Crystal record: BaPbWO6 (P312)

BaPbWO6 was built from SrPbTeO6 (P312; itself a constructed crystal) by replacing Te by W, then replacing Sr by Ba.

The geometry is from r2SCAN (our DFT code, 500 eV cutoff) under symmetry constraints. Single-point runs followed with the hybrid HSE06 (our DFT code). Values from PBEsol (our DFT code) follow a separate relaxation.

Computing times, on virtual CPUs of a shared AMD EPYC server
Method | k-points | One run
r2SCAN (our DFT code) | 5×5×5 | 38 s on 1 CPU
PBEsol (our DFT code) | 5×5×5 | 28 s on 1 CPU
r2SCAN+rVV10 (our DFT code) | 5×5×5 | 34 s on 2 CPUs
HLE17 (VASP) | 5×5×5 | not given
HISS (our DFT code) | 3×3×3 | 54 s on 1 CPU
HSE06 (our DFT code) | 3×3×3 | 45 s on 1 CPU
One run is the wall time to compute the 9-atom cell from scratch, at fixed geometry with those k-points, plus any analysis of its bands, orbitals and charges, which differs between methods.

Spin-orbit coupling is left out of the properties listed below, though the crystal holds Pb and W. A static permittivity above about 25 can be sensitive to the pseudopotential for Ba. Programs then differ by 10 to 40%, and two that agree can share an error.

data_BaPbWO6
_symmetry_space_group_name_H-M 'P312'
_symmetry_Int_Tables_number 149
_cell_length_a 5.539
_cell_length_b 5.539
_cell_length_c 5.587
_cell_angle_alpha 90
_cell_angle_beta 90
_cell_angle_gamma 120
loop_
_atom_site_label
_atom_site_fract_x
_atom_site_fract_y
_atom_site_fract_z
O1 0.6247 0.0318 0.2985
Ba1 0 0 0
W1 0.6667 0.3333 0.5
Pb1 0.3333 0.6667 0.5

Property | Method and value
Band gap (eV) | r2SCAN gives 1.75, HSE06 gives 2.64, PBEsol gives 1.37
Formation energy (eV/atom) | r2SCAN gives −2.116, PBEsol gives −1.995
Volume per atom (Å³) | r2SCAN gives 16.50, PBEsol gives 16.31
Mean static permittivity | r2SCAN gives 25.8, PBEsol gives 26.3
Bulk modulus (GPa) | PBEsol gives 77

In r2SCAN the gap is indirect; the valence edge is mainly O p; the conduction edge is mainly W d, O p and Pb s.

At 0 K, r2SCAN finds no imaginary vibration at the zone centre, though the machine-learned potential PET-MAD-S 1.6 finds it unstable, with imaginary vibration in a supercell of 72 atoms (down to 28i cm⁻¹).